Relaxed structures from a DFT study of these cases:
- an O vacancy with 2 N in place of 2 O beside it near the interface of amorphous HfO2 on amorphous In2O3
- an O vacancy near the interface of amorphous HfO2 on amorphous In2O3

They can include metastable forms and reference structures, such as a clean host or a free molecule. Learned potentials proposed many of the starting structures, and made any amorphous part.

A periodic cell (Hf40In52N2O155), relaxed in r2SCAN:
249
Lattice="11 0 0 0 11 0 0 0 26.2338" pbc="T T T"
O 10.887 9.502 0.016
Hf 7.711 8.146 0.217
Hf 5.502 5.532 0.302
O 9.515 7.185 0.302
O 5.824 9.489 0.259
O 10.946 4.58 0.408
O 1.057 0.86 0.55
In 9.822 0.234 0.635
O 3.822 6.497 0.556
O 7.721 0.867 0.739
In 1.749 5.719 0.661
O 2.694 3.702 0.994
O 2.783 9.709 1.107
In 5.714 0.373 1.381
In 0.738 2.914 1.38
In 4.304 8.33 1.44
O 3.768 1.304 1.588
O 6.447 7.24 1.649
O 8.647 9.371 1.667
O 9.879 2.003 1.873
In 10.692 8.371 1.913
In 7.908 2.895 2.028
O 5.546 4.655 2.082
O 1.487 7.325 2.118
In 2.106 0.184 2.433
O 6.081 2.057 2.624
In 4.165 3.115 2.68
O 0.986 4.829 2.872
O 8.205 4.743 3.065
O 0.173 10.238 3.069
O 5.602 10.202 3.216
O 1.35 2 3.27
In 7.457 9.206 3.323
In 6.441 5.979 3.448
O 4.227 7.541 3.428
In 10.113 5.388 3.601
O 9.968 7.501 3.742
In 2.331 6.508 3.823
In 10.268 1.47 3.895
O 8.226 2.017 4.084
O 3.472 4.56 4.164
O 7.107 7.615 4.507
O 2.673 10.596 4.463
In 6.318 0.981 4.556
O 4.331 2.049 4.63
In 1.538 3.667 4.632
O 10.394 3.475 4.73
In 4.22 9.089 4.875
O 7.869 10.446 4.937
In 0.785 9.666 5.047
O 2.211 8.11 5.335
O 6.371 5.054 5.417
In 8.261 3.635 5.472
O 1.24 5.646 5.564
In 8.904 7.574 5.649
O 10.686 0.523 5.676
O 9.195 5.545 5.678
In 4.755 3.757 5.81
In 3.179 0.933 6.085
O 5.08 10.731 6.146
O 6.659 2.432 6.203
O 1.809 2.618 6.399
O 10.339 8.939 6.468
O 4.592 7.952 6.673
In 8.965 10.626 6.651
In 10.722 4.997 7.016
In 2.585 6.777 7.027
O 4.135 5.237 7.232
In 5.98 6.363 7.159
O 7.53 7.917 7.202
O 9.602 3.162 7.418
In 0.312 1.654 7.507
O 4.173 2.382 7.48
O 1.873 10.954 7.501
In 5.982 1.415 7.866
In 5.728 9.368 7.882
O 1.524 5.074 8.134
O 7.392 10.82 8.074
O 10.062 6.516 8.33
O 10.109 0.163 8.367
In 0.321 9.278 8.498
In 2.963 3.698 8.563
O 7.237 5.203 8.62
O 1.722 7.726 8.683
O 4.724 10.982 8.999
In 8.218 7.199 9.097
O 5.898 7.723 9.184
O 1.491 2.242 9.327
In 8.655 3.533 9.338
In 2.678 0.445 9.482
O 6.582 2.457 9.595
O 9.514 8.904 9.655
In 0.654 6.069 9.756
O 10.418 4.373 10.002
In 8.656 10.865 9.996
O 3.986 4.412 10.187
In 5.997 4.537 10.236
O 1.312 10.094 10.203
O 9.3 1.853 10.625
In 5.587 0.881 10.861
O 6.733 10.095 10.876
In 0.334 2.897 11.106
O 7.912 7.315 11.206
O 3.597 1.186 11.257
O 7.818 4.315 11.323
In 5.661 8.105 11.254
O 1.651 4.876 11.522
O 0.427 7.28 11.455
In 2.047 8.712 11.513
O 5.735 5.973 11.758
In 9.646 8.289 11.764
In 3.651 5.561 12.089
O 9.136 10.277 12.084
N 3.699 7.787 12.248
O 6.743 1.295 12.492
In 8.324 2.657 12.461
O 0.997 1.729 12.75
In 7.664 5.902 12.78
O 10.219 3.763 12.914
In 3.049 2.296 12.983
In 0.263 5.572 12.984
O 4.512 3.713 13.057
O 1.004 9.647 13.083
In 7.248 10.386 13.171
O 5.99 8.784 13.278
O 9.559 6.918 13.456
In 10.409 10.842 13.617
O 9.302 1.57 14.012
O 7.253 3.476 14.218
O 1.641 3.968 14.217
O 4.065 5.926 14.302
O 3.695 1.018 14.469
Hf 0.177 2.668 14.59
O 6.714 6.012 14.615
In 2.263 10.384 14.583
Hf 4.714 7.976 14.685
O 9.047 9.366 14.663
Hf 5.407 4.235 14.823
O 0.775 6.356 14.853
O 6.969 0.281 15.136
O 0.586 0.594 15.197
Hf 10.402 7.85 15.354
Hf 7.966 2.149 15.633
Hf 2.477 5.437 15.577
O 1.131 8.802 15.625
O 9.689 3.574 15.687
N 3.859 9.61 15.705
O 6.314 8.353 15.831
O 3.616 3.75 15.949
Hf 4.901 0.493 16.092
O 5.937 2.524 16.251
O 9.207 6.41 16.334
O 3.403 7.087 16.381
Hf 8.112 9.994 16.521
O 9.189 0.736 16.585
O 0.915 2.5 16.625
Hf 7.155 6.735 16.552
O 5.727 5.248 16.752
O 10.008 9.176 16.979
Hf 2.362 8.565 17.2
Hf 0.149 0.781 17.384
Hf 9.399 4.614 17.352
O 1.835 4.994 17.43
O 6.227 10.607 17.435
O 8.063 3.104 17.536
O 3.649 1.028 17.555
Hf 2.621 3.049 17.661
O 7.805 8.287 17.808
O 1.447 10.346 17.924
Hf 6.264 3.869 18.038
O 0.734 7.42 18.05
O 7.673 5.502 18.312
O 4.449 3.274 18.592
O 10.664 4.413 18.804
O 8.487 10.344 18.797
O 1.541 1.627 18.95
Hf 10.065 8.533 18.91
O 10.113 1.535 19.034
O 3.211 8.975 19.096
Hf 6.589 9.61 19.109
Hf 1.278 5.799 19.33
Hf 2.937 0.077 19.352
O 5.843 7.771 19.379
O 3.207 6.181 19.65
O 2.168 3.836 19.657
O 9.066 7.143 19.925
O 4.966 10.645 19.916
Hf 0.277 2.891 20.137
O 6.122 4.427 20.117
Hf 7.142 6.356 20.246
O 10.506 9.899 20.306
Hf 8.965 0.553 20.407
Hf 4.105 3.616 20.545
Hf 4.036 7.659 20.502
O 7.215 1.757 20.588
O 0.49 7.45 20.565
O 3.684 1.639 20.802
O 7.2 10.189 21.051
O 0.32 4.899 21.178
O 1.962 10.685 21.204
O 9.608 2.443 21.337
O 8.447 5.085 21.311
Hf 5.639 0.719 21.528
O 5.478 6.646 21.546
Hf 7.456 3.44 21.836
Hf 9.919 6.49 21.834
Hf 0.871 9.064 21.761
O 1.117 2.43 21.993
O 3.22 4.677 22.001
O 7.812 7.546 22.007
O 2.787 8.021 22.053
O 5.388 2.795 22.172
O 9.318 0.095 22.377
O 10.02 8.485 22.647
O 4.274 10.873 22.729
Hf 2.508 1.029 22.806
Hf 8.056 9.523 22.876
Hf 1.341 4.421 23.012
O 6.472 4.75 23.203
O 0.67 6.445 23.179
Hf 10.255 1.738 23.273
Hf 6.503 6.772 23.4
O 6.796 0.285 23.513
O 8.24 2.756 23.519
Hf 4.454 4.364 23.627
O 6.174 8.8 23.657
O 0.838 0.537 23.796
O 3.008 2.787 23.82
O 1.16 8.991 23.843
O 9.228 6.247 23.909
O 10.784 3.607 23.999
Hf 2.628 7.271 24.035
O 4.592 6.396 24.051
O 2.507 5.2 24.496
Hf 5.039 10.279 24.545
Hf 10.467 7.845 24.701
O 8.589 8.995 24.802
O 3.155 0.416 24.86
O 3.522 8.894 24.921
O 9.377 1.083 25.013
Hf 7.446 1.73 25.092
In 9.395 4.669 25.278
O 6.909 6.537 25.446
O 4.966 3.881 25.537
Hf 1.786 10.091 25.542
O 5.487 1.127 25.567
O 1.257 7.316 25.615
In 3.531 2.241 25.875
O 7.85 3.55 26.17

A periodic cell (Hf40In52N2O155, charge +1, net moment 1 μB), relaxed in r2SCAN:
249
Lattice="11 0 0 0 11 0 0 0 26.2338" pbc="T T T"
O 10.875 9.527 0.031
Hf 7.674 8.159 0.264
O 5.738 9.473 0.312
O 10.897 4.56 0.437
Hf 5.594 5.511 0.354
O 3.865 6.456 0.419
O 9.481 7.236 0.359
O 1 0.897 0.513
In 9.752 0.238 0.625
O 7.673 0.885 0.701
In 1.727 5.693 0.698
O 2.665 3.722 0.952
O 2.712 9.804 1.057
In 0.708 2.888 1.347
In 4.088 8.304 1.335
In 5.666 0.373 1.395
O 3.731 1.348 1.564
O 6.534 7.101 1.613
O 8.621 9.427 1.671
O 9.847 1.987 1.882
In 10.729 8.391 1.915
In 7.892 2.904 2.048
O 5.51 4.637 2.126
O 1.605 7.395 2.068
In 2.081 0.223 2.437
O 6.066 2.052 2.621
In 4.14 3.108 2.703
O 1.006 4.906 2.875
O 8.175 4.727 3.138
O 0.173 10.254 3.083
O 1.334 2.04 3.251
O 4.247 7.552 3.337
O 5.607 10.247 3.261
In 7.475 9.279 3.351
In 6.404 6.007 3.471
In 10.1 5.384 3.588
O 10.049 7.497 3.733
In 2.33 6.521 3.825
In 10.255 1.466 3.909
O 8.223 2.026 4.084
O 3.459 4.58 4.18
O 7.167 7.64 4.467
O 2.674 10.617 4.451
In 6.317 1.009 4.554
O 4.308 2.075 4.632
In 1.534 3.681 4.645
O 10.399 3.486 4.713
In 4.225 9.11 4.797
O 7.898 10.486 4.96
In 0.798 9.676 5.064
O 2.216 8.111 5.305
In 8.248 3.673 5.442
O 6.335 5.108 5.425
O 1.259 5.642 5.606
In 8.941 7.577 5.625
O 10.703 0.528 5.693
O 9.217 5.549 5.692
In 4.744 3.783 5.828
In 3.182 0.942 6.088
O 5.098 10.766 6.116
O 6.644 2.492 6.165
O 1.799 2.628 6.426
O 10.362 8.927 6.48
O 4.6 7.957 6.555
In 8.995 10.611 6.681
In 10.736 4.961 7.037
In 2.582 6.773 7.033
In 5.954 6.398 7.158
O 7.551 7.927 7.173
O 4.13 5.236 7.308
In 0.322 1.633 7.544
O 4.187 2.379 7.462
O 9.62 3.14 7.456
O 1.903 10.936 7.502
In 6.013 1.406 7.797
In 5.743 9.393 7.774
O 7.421 10.821 8.063
O 1.515 5.048 8.198
O 10.104 6.505 8.328
O 10.154 0.114 8.403
In 0.34 9.236 8.55
In 2.932 3.64 8.556
O 7.209 5.201 8.591
O 1.746 7.701 8.705
O 4.776 10.982 8.948
In 8.253 7.164 9.01
O 5.755 7.755 9.056
O 1.507 2.171 9.375
In 8.638 3.49 9.391
In 2.728 0.366 9.48
O 6.63 2.462 9.507
O 9.535 8.854 9.709
In 0.628 6.058 9.807
O 10.371 4.354 10.078
In 5.923 4.552 10.142
In 8.77 10.82 10.069
O 3.968 4.016 10.306
O 1.323 10.083 10.252
O 9.315 1.802 10.684
In 5.718 0.906 10.756
O 6.84 10.129 10.861
O 7.725 7.242 11.011
In 0.384 2.857 11.146
In 5.733 8.197 11.106
O 3.733 0.952 11.259
O 7.611 4.241 11.382
O 1.574 4.886 11.521
O 0.425 7.317 11.507
O 5.402 6.065 11.577
In 1.969 8.741 11.662
In 9.477 8.106 11.789
In 3.538 5.257 12.13
N 3.942 8.606 12.342
O 9.179 10.112 12.268
O 6.727 1.307 12.514
In 8.373 2.64 12.543
In 7.336 5.907 12.734
O 1.276 1.813 12.827
In 3.323 2.091 12.908
O 10.28 3.575 12.894
In 0.085 5.499 13.029
O 9.254 6.535 13.122
In 7.22 10.384 13.146
O 4.504 3.727 13.229
O 6.418 8.495 13.199
O 1.133 9.532 13.372
O 3.377 6.519 13.836
In 10.409 10.556 13.91
O 9.463 1.438 14.056
O 7.357 3.424 14.321
O 1.482 4.216 14.386
O 3.931 0.914 14.475
O 6.118 5.992 14.48
Hf 4.922 7.861 14.532
Hf 0.339 2.59 14.624
In 2.487 10.33 14.677
O 0.481 6.531 14.764
Hf 5.506 4.069 15.004
O 9.377 9.095 15.029
O 7.14 0.169 15.156
O 0.762 0.362 15.312
Hf 2.318 5.81 15.525
Hf 8.18 2.071 15.692
O 9.831 3.438 15.719
N 4.053 9.487 15.74
O 6.579 8.365 15.813
O 3.652 3.982 15.916
O 8.9 6.09 16
Hf 5.08 0.463 16.136
Hf 10.433 7.629 16.08
O 6.06 2.372 16.326
O 4.074 6.887 16.303
O 1.57 7.726 16.494
O 9.339 0.625 16.63
O 1.113 2.32 16.586
Hf 8.224 9.922 16.607
O 6.027 5.001 16.814
Hf 7.115 6.782 16.788
Hf 9.485 4.636 17.314
O 1.71 4.997 17.3
Hf 3.177 8.381 17.344
O 10.603 9.494 17.322
Hf 0.39 0.476 17.442
O 8.619 8.074 17.426
O 3.773 1.052 17.483
Hf 2.683 3.166 17.515
O 6.29 10.445 17.468
O 8.228 2.994 17.572
O 10.655 6.632 17.975
O 1.998 10.11 18.013
Hf 6.464 3.709 18.182
O 7.86 5.358 18.457
O 4.52 3.259 18.573
O 6.38 7.59 18.743
O 10.71 4.114 18.767
O 1.668 1.557 18.933
O 8.342 10.089 18.89
O 10.242 1.279 19.048
Hf 10.007 8.534 19.038
O 2.854 6.715 19.061
Hf 1.059 5.73 19.189
Hf 6.325 9.611 19.248
O 4.093 9.041 19.294
Hf 3.123 0.182 19.35
O 2.231 3.911 19.557
O 5.153 0.17 19.813
Hf 0.332 2.747 20.061
O 8.978 7.25 20.116
O 6.12 4.436 20.176
Hf 7.192 6.344 20.215
Hf 8.949 0.515 20.402
O 0.498 7.596 20.39
O 10.444 9.963 20.419
Hf 4.103 3.588 20.49
O 7.256 1.83 20.606
Hf 3.774 7.524 20.581
O 3.615 1.713 20.932
O 0.319 4.957 21.09
O 7.089 10.186 21.131
O 2.013 10.663 21.162
O 9.659 2.393 21.289
O 8.513 5.09 21.327
O 5.515 7 21.251
Hf 5.696 0.832 21.64
Hf 7.465 3.507 21.843
O 3.31 4.93 21.785
Hf 0.806 9.142 21.775
Hf 9.903 6.508 21.894
O 1.141 2.472 21.959
O 2.661 8.085 22.059
O 5.414 2.844 22.227
O 7.795 7.556 22.153
O 9.238 0.144 22.406
Hf 2.524 1.062 22.747
O 9.988 8.514 22.681
O 4.285 10.879 22.715
Hf 1.354 4.452 22.891
Hf 8.039 9.547 22.923
O 6.399 4.934 23.027
O 0.722 6.494 23.058
Hf 10.254 1.778 23.242
Hf 6.37 6.913 23.398
Hf 4.419 4.462 23.545
O 6.786 0.395 23.558
O 8.251 2.906 23.563
O 0.812 0.539 23.715
O 3.025 2.875 23.679
O 6.134 8.922 23.689
O 4.448 6.544 23.763
O 10.832 3.658 23.933
O 1.096 9.011 23.894
O 9.335 6.245 23.969
Hf 2.521 7.302 24.054
O 2.512 5.214 24.389
Hf 4.977 10.335 24.578
O 3.118 0.533 24.811
Hf 10.413 7.888 24.756
O 8.559 9.042 24.849
O 3.444 8.966 24.937
O 9.372 1.186 25.016
Hf 7.415 1.79 25.096
In 9.401 4.611 25.246
O 4.999 3.964 25.431
O 6.835 6.615 25.365
Hf 1.719 10.225 25.496
O 5.448 1.175 25.592
O 1.164 7.209 25.617
In 3.561 2.339 25.824
O 7.777 3.638 26.212

A periodic cell (Hf40In52N2O155, charge +1, net moment 1 μB), relaxed in r2SCAN:
249
Lattice="11 0 0 0 11 0 0 0 26.2338" pbc="T T T"
O 10.883 9.497 0.016
Hf 7.707 8.142 0.236
Hf 5.495 5.526 0.299
O 9.514 7.178 0.313
O 5.82 9.484 0.259
O 10.939 4.58 0.432
O 1.059 0.855 0.539
In 9.813 0.226 0.64
O 3.812 6.488 0.553
O 7.718 0.86 0.739
In 1.742 5.719 0.709
O 2.697 3.698 0.983
O 2.787 9.723 1.101
In 5.716 0.367 1.385
In 0.746 2.897 1.357
In 4.288 8.324 1.43
O 3.779 1.308 1.585
O 6.441 7.233 1.643
O 8.655 9.37 1.672
O 9.887 1.996 1.868
In 10.711 8.38 1.916
In 7.919 2.897 2.03
O 5.56 4.648 2.074
O 1.52 7.361 2.128
In 2.119 0.192 2.433
O 6.096 2.052 2.624
In 4.181 3.113 2.678
O 1.023 4.859 2.865
O 8.222 4.747 3.057
O 0.185 10.252 3.068
O 5.614 10.209 3.228
O 1.366 2.011 3.255
In 7.47 9.222 3.333
In 6.454 5.985 3.436
O 4.249 7.543 3.42
In 10.133 5.387 3.577
O 10.016 7.5 3.74
In 2.355 6.519 3.829
In 10.289 1.474 3.892
O 8.251 2.03 4.083
O 3.501 4.562 4.16
O 7.15 7.611 4.494
O 2.692 10.608 4.464
In 6.345 0.994 4.556
O 4.354 2.053 4.631
In 1.57 3.67 4.62
O 10.428 3.486 4.715
In 4.242 9.102 4.857
O 7.901 10.464 4.935
In 0.811 9.667 5.035
O 2.241 8.121 5.337
O 6.397 5.062 5.4
In 8.286 3.653 5.458
O 1.292 5.647 5.567
In 8.954 7.58 5.631
O 10.729 0.537 5.676
O 9.23 5.549 5.669
In 4.782 3.764 5.804
In 3.209 0.939 6.086
O 5.111 10.743 6.142
O 6.687 2.454 6.198
O 1.846 2.63 6.399
O 10.38 8.949 6.465
O 4.633 7.96 6.644
In 9.015 10.631 6.641
In 10.773 5 6.992
In 2.632 6.786 7.023
In 6.024 6.378 7.123
O 4.182 5.244 7.237
O 7.576 7.935 7.177
O 9.657 3.171 7.42
In 0.354 1.669 7.508
O 4.207 2.381 7.482
O 1.912 10.958 7.523
In 5.776 9.385 7.836
In 6.024 1.428 7.857
O 1.565 5.085 8.14
O 7.442 10.838 8.054
O 10.121 6.527 8.294
O 10.166 0.174 8.366
In 0.396 9.305 8.503
In 2.999 3.704 8.55
O 7.286 5.212 8.591
O 1.779 7.742 8.681
In 8.286 7.203 9.049
O 4.78 10.986 8.997
O 5.934 7.729 9.128
O 1.541 2.246 9.348
In 8.708 3.558 9.325
In 2.732 0.439 9.486
O 6.633 2.466 9.588
O 9.575 8.908 9.629
In 0.693 6.106 9.739
O 10.449 4.424 10.017
In 8.718 10.886 9.963
O 4.032 4.379 10.191
In 6.042 4.552 10.195
O 1.381 10.089 10.254
O 9.356 1.886 10.623
In 5.664 0.885 10.845
O 6.822 10.122 10.852
In 0.376 2.94 11.095
O 7.964 7.299 11.149
In 5.75 8.117 11.165
O 3.666 1.123 11.276
O 7.849 4.338 11.308
O 1.692 4.888 11.529
O 0.485 7.297 11.465
In 2.111 8.725 11.592
O 5.764 5.973 11.737
In 9.683 8.301 11.725
In 3.682 5.553 12.046
O 9.236 10.314 12.027
N 3.818 7.811 12.254
In 8.359 2.697 12.445
O 6.79 1.315 12.507
O 1.027 1.754 12.762
In 7.683 5.922 12.768
O 10.258 3.794 12.908
In 3.103 2.23 12.953
In 0.295 5.605 12.985
O 4.497 3.701 13.077
O 6.233 8.715 13.162
O 1.005 9.553 13.193
In 7.373 10.416 13.166
O 9.552 6.942 13.434
In 10.518 10.953 13.507
O 9.336 1.62 14.004
O 7.289 3.607 14.218
O 1.609 4.09 14.279
O 4.055 5.939 14.282
Hf 4.946 7.877 14.448
O 3.664 1.018 14.527
Hf 0.21 2.729 14.602
O 6.585 6.164 14.565
O 9.083 9.478 14.598
In 2.248 10.328 14.719
Hf 5.395 4.284 14.811
O 0.809 6.492 14.82
O 7.006 0.354 15.123
O 0.61 0.624 15.2
Hf 10.394 7.942 15.284
N 4.167 9.702 15.293
Hf 8.012 2.205 15.608
Hf 2.489 5.563 15.583
O 9.712 3.626 15.689
O 6.494 8.453 15.759
O 1.142 8.856 15.775
O 3.617 3.837 15.96
Hf 4.978 0.63 16.09
O 5.946 2.571 16.211
O 9.189 6.463 16.274
O 3.38 7.352 16.306
Hf 8.083 10.029 16.486
O 9.196 0.781 16.583
O 0.918 2.541 16.632
Hf 7.175 6.798 16.56
O 5.746 5.298 16.736
O 9.945 9.169 16.94
Hf 9.403 4.67 17.349
Hf 0.159 0.808 17.377
O 1.841 5.093 17.435
O 6.208 10.626 17.417
O 3.649 1.012 17.524
O 8.062 3.158 17.512
Hf 2.124 8.41 17.464
Hf 2.61 3.13 17.648
O 7.794 8.303 17.871
O 1.445 10.336 17.931
Hf 6.266 3.918 18.036
O 0.553 7.375 18.142
O 7.679 5.543 18.311
O 4.452 3.273 18.579
O 10.656 4.395 18.799
O 8.461 10.372 18.78
O 1.553 1.653 18.927
Hf 9.865 8.582 18.896
O 10.126 1.513 19.042
Hf 6.551 9.645 19.116
O 3.186 9.012 19.153
Hf 2.938 0.107 19.356
Hf 1.214 5.779 19.436
O 5.821 7.806 19.408
O 3.127 6.3 19.581
O 2.17 3.863 19.656
O 4.961 10.686 19.912
O 9.055 7.127 19.951
Hf 0.274 2.871 20.145
O 6.11 4.442 20.1
Hf 7.123 6.368 20.268
O 10.444 9.871 20.309
Hf 8.953 0.561 20.422
Hf 4.111 3.592 20.549
Hf 4.021 7.67 20.546
O 7.207 1.761 20.587
O 0.504 7.404 20.666
O 3.661 1.638 20.814
O 7.198 10.19 21.045
O 0.297 4.866 21.196
O 1.927 10.691 21.192
O 9.603 2.434 21.337
O 8.431 5.083 21.314
Hf 5.644 0.719 21.555
O 5.46 6.636 21.555
Hf 7.455 3.439 21.846
Hf 0.844 9.065 21.775
Hf 9.9 6.484 21.875
O 1.108 2.419 21.994
O 3.219 4.683 21.973
O 7.798 7.544 22.015
O 2.776 8.023 22.087
O 5.385 2.792 22.165
O 9.309 0.091 22.384
O 10.004 8.48 22.669
O 4.26 10.854 22.72
Hf 2.5 1.018 22.805
Hf 8.046 9.52 22.89
Hf 1.338 4.401 23.034
O 6.463 4.748 23.197
O 0.637 6.404 23.226
Hf 10.247 1.728 23.285
Hf 6.507 6.766 23.424
O 6.78 0.287 23.497
O 8.237 2.747 23.519
Hf 4.443 4.373 23.624
O 6.162 8.798 23.651
O 0.831 0.522 23.797
O 2.996 2.789 23.805
O 9.189 6.243 23.922
O 1.147 8.974 23.857
O 10.782 3.593 24.019
O 4.595 6.397 24.065
Hf 2.619 7.264 24.062
O 2.523 5.189 24.485
Hf 5.029 10.271 24.549
Hf 10.461 7.836 24.724
O 3.153 0.42 24.85
O 8.572 8.989 24.811
O 3.513 8.894 24.933
O 9.368 1.071 25.014
Hf 7.44 1.734 25.103
In 9.396 4.674 25.297
O 4.974 3.872 25.523
O 6.909 6.531 25.455
Hf 1.778 10.102 25.542
O 5.487 1.117 25.564
O 1.249 7.295 25.635
In 3.539 2.241 25.869
O 7.853 3.543 26.171

A periodic cell (Hf40In52N2O155, charge +1, net moment 1 μB), relaxed in r2SCAN:
249
Lattice="11 0 0 0 11 0 0 0 26.2338" pbc="T T T"
O 7.786 3.676 0.001
O 10.88 9.517 0.009
Hf 7.71 8.145 0.23
O 9.523 7.186 0.29
O 5.794 9.449 0.304
O 10.98 4.594 0.428
Hf 5.679 5.449 0.359
In 1.83 5.694 0.54
O 3.957 6.402 0.491
In 9.809 0.249 0.64
O 1.042 0.87 0.56
O 7.708 0.901 0.75
O 2.709 3.7 0.999
O 2.752 9.722 1.084
In 4.195 8.271 1.34
In 5.705 0.343 1.412
In 0.748 2.929 1.413
O 3.763 1.297 1.602
O 6.605 7.101 1.637
O 8.668 9.39 1.653
O 9.89 2.011 1.892
In 10.75 8.335 1.886
O 1.579 7.279 2.043
In 7.91 2.878 2.066
O 5.591 4.594 2.145
In 2.104 0.18 2.437
O 6.088 2.021 2.649
In 4.175 3.087 2.705
O 1.005 4.802 2.914
O 0.208 10.188 3.069
O 8.215 4.687 3.183
O 1.36 1.984 3.294
O 4.28 7.504 3.342
In 7.522 9.203 3.328
O 5.654 10.188 3.254
In 6.436 5.983 3.482
In 10.141 5.364 3.629
O 10.01 7.476 3.717
In 2.363 6.458 3.787
In 10.29 1.448 3.916
O 8.255 1.964 4.086
O 3.493 4.546 4.181
O 2.715 10.56 4.448
O 7.142 7.621 4.516
In 6.351 0.949 4.552
O 4.333 2.033 4.635
In 1.562 3.641 4.666
O 10.414 3.449 4.773
In 4.267 9.057 4.802
In 0.831 9.621 5.043
O 7.926 10.411 4.957
O 2.254 8.056 5.286
In 8.268 3.644 5.419
O 6.372 5.061 5.43
O 1.27 5.614 5.595
In 8.935 7.556 5.638
O 10.741 0.481 5.682
O 9.23 5.532 5.723
In 4.78 3.734 5.818
In 3.208 0.902 6.067
O 5.14 10.728 6.124
O 6.679 2.445 6.159
O 1.837 2.6 6.441
O 10.384 8.884 6.469
O 4.636 7.922 6.582
In 9.027 10.588 6.662
In 10.763 4.923 7.035
In 2.606 6.733 7.016
In 5.984 6.343 7.156
O 7.562 7.877 7.232
O 4.156 5.198 7.269
O 9.646 3.091 7.445
In 0.348 1.594 7.53
O 4.216 2.332 7.467
O 1.926 10.902 7.469
In 6.034 1.344 7.77
In 5.77 9.332 7.803
O 7.453 10.771 8.071
O 1.548 5.024 8.179
O 10.184 6.498 8.328
O 10.183 0.066 8.386
In 2.966 3.619 8.529
In 0.352 9.165 8.511
O 7.251 5.178 8.588
O 1.797 7.666 8.707
O 4.789 10.928 8.934
In 8.338 7.089 9.029
O 5.727 7.702 9.122
In 8.676 3.427 9.341
In 2.737 0.356 9.424
O 1.534 2.16 9.357
O 6.624 2.413 9.488
O 9.566 8.821 9.716
In 0.702 6.011 9.819
O 10.419 4.319 10.016
In 8.761 10.769 10.029
In 5.97 4.492 10.14
O 3.975 4.198 10.237
O 1.365 10.036 10.183
O 9.332 1.743 10.639
In 5.688 0.853 10.722
O 6.819 10.062 10.849
In 0.393 2.872 11.131
O 7.872 7.164 11.073
In 5.92 8.044 11.134
O 3.703 0.93 11.223
O 7.734 4.171 11.265
O 0.453 7.268 11.503
O 1.629 4.877 11.582
In 1.997 8.718 11.575
O 5.644 5.968 11.672
In 9.578 8.106 11.812
In 3.626 5.426 12.099
O 9.085 10.079 12.258
O 6.688 1.311 12.459
In 8.375 2.57 12.451
N 3.54 7.712 12.544
O 1.193 1.792 12.773
In 3.234 2.116 12.841
In 7.582 5.672 12.766
O 10.238 3.616 12.882
O 4.518 3.657 13.062
In 0.184 5.51 13.115
O 5.914 8.729 13.142
O 1.067 9.693 13.14
In 7.139 10.401 13.129
O 9.383 6.582 13.243
In 10.333 10.576 13.861
O 9.333 1.435 13.991
O 7.291 3.589 14.176
O 3.987 5.859 14.274
O 1.448 4.12 14.353
O 3.762 0.968 14.455
O 6.489 6.136 14.532
Hf 0.237 2.547 14.585
In 2.332 10.36 14.597
Hf 4.87 7.799 14.674
Hf 5.366 4.22 14.844
O 0.754 6.56 14.89
O 9.278 9.127 14.985
O 7.036 0.197 15.099
O 0.625 0.492 15.24
Hf 8.01 2.109 15.58
Hf 2.405 5.512 15.584
N 4.044 9.602 15.638
O 9.707 3.388 15.666
O 3.587 3.797 15.949
O 6.448 8.339 15.893
O 1.326 8.823 15.909
O 9.196 6.046 16.037
Hf 10.564 7.818 16.017
Hf 4.973 0.563 16.078
O 5.938 2.491 16.151
O 3.536 7.08 16.393
Hf 7.314 6.668 16.465
O 9.168 0.759 16.601
O 0.958 2.405 16.615
Hf 8.183 9.978 16.629
O 5.816 5.204 16.718
Hf 2.895 8.799 17.125
Hf 9.425 4.491 17.297
O 10.313 9.697 17.302
O 1.746 5.005 17.397
O 8.555 8.063 17.407
O 6.245 10.59 17.411
Hf 0.207 0.606 17.459
O 3.656 1.041 17.489
O 8.026 3.049 17.504
Hf 2.59 3.079 17.62
O 0.168 7.146 17.921
Hf 6.284 3.868 18.062
O 1.673 10.26 18.145
O 7.74 5.489 18.289
O 4.446 3.262 18.589
O 10.637 4.316 18.811
O 8.28 10.168 18.894
O 1.562 1.65 18.966
Hf 10.025 8.574 19.014
O 10.126 1.438 19.055
O 3.817 9.187 19.063
O 6.052 7.805 19.236
Hf 6.289 9.784 19.215
Hf 1.139 5.808 19.275
Hf 2.992 0.224 19.427
O 3.04 6.413 19.442
O 2.158 3.907 19.635
O 5.038 0.177 19.892
O 9.01 7.199 20.01
Hf 0.264 2.871 20.136
O 6.124 4.45 20.098
Hf 7.163 6.371 20.214
Hf 8.916 0.552 20.432
O 10.443 9.992 20.401
Hf 4.069 3.653 20.535
O 0.474 7.569 20.454
Hf 4.034 7.661 20.451
O 7.229 1.823 20.65
O 3.55 1.778 20.966
O 0.292 4.955 21.148
O 7.056 10.238 21.142
O 1.979 10.712 21.203
O 9.601 2.457 21.334
O 8.464 5.122 21.331
O 5.472 6.699 21.432
Hf 5.664 0.863 21.683
Hf 0.849 9.125 21.751
Hf 7.466 3.509 21.865
Hf 9.899 6.532 21.86
O 1.08 2.486 22.017
O 3.21 4.765 21.964
O 2.787 8.088 21.951
O 7.784 7.583 22.07
O 5.389 2.883 22.215
O 9.232 0.16 22.415
O 10.005 8.53 22.655
O 4.258 10.9 22.744
Hf 2.488 1.084 22.821
Hf 8.03 9.551 22.908
Hf 1.326 4.464 22.979
O 0.728 6.527 23.081
O 6.443 4.842 23.184
Hf 10.229 1.798 23.287
Hf 6.409 6.851 23.377
O 6.768 0.374 23.584
O 8.222 2.836 23.561
Hf 4.429 4.423 23.623
O 6.145 8.876 23.678
O 0.796 0.581 23.795
O 2.998 2.843 23.815
O 1.165 9.048 23.817
O 9.324 6.271 23.927
O 4.496 6.481 23.879
O 10.773 3.677 23.993
Hf 2.591 7.326 23.963
O 2.478 5.242 24.496
Hf 5.004 10.315 24.576
Hf 10.461 7.899 24.702
O 8.584 9.036 24.82
O 3.131 0.468 24.86
O 3.497 8.923 24.926
O 9.359 1.176 25.05
Hf 7.418 1.794 25.129
In 9.412 4.721 25.326
O 6.886 6.59 25.379
O 4.998 3.897 25.503
Hf 1.758 10.142 25.532
O 5.466 1.139 25.624
O 1.255 7.34 25.58
In 3.548 2.271 25.884
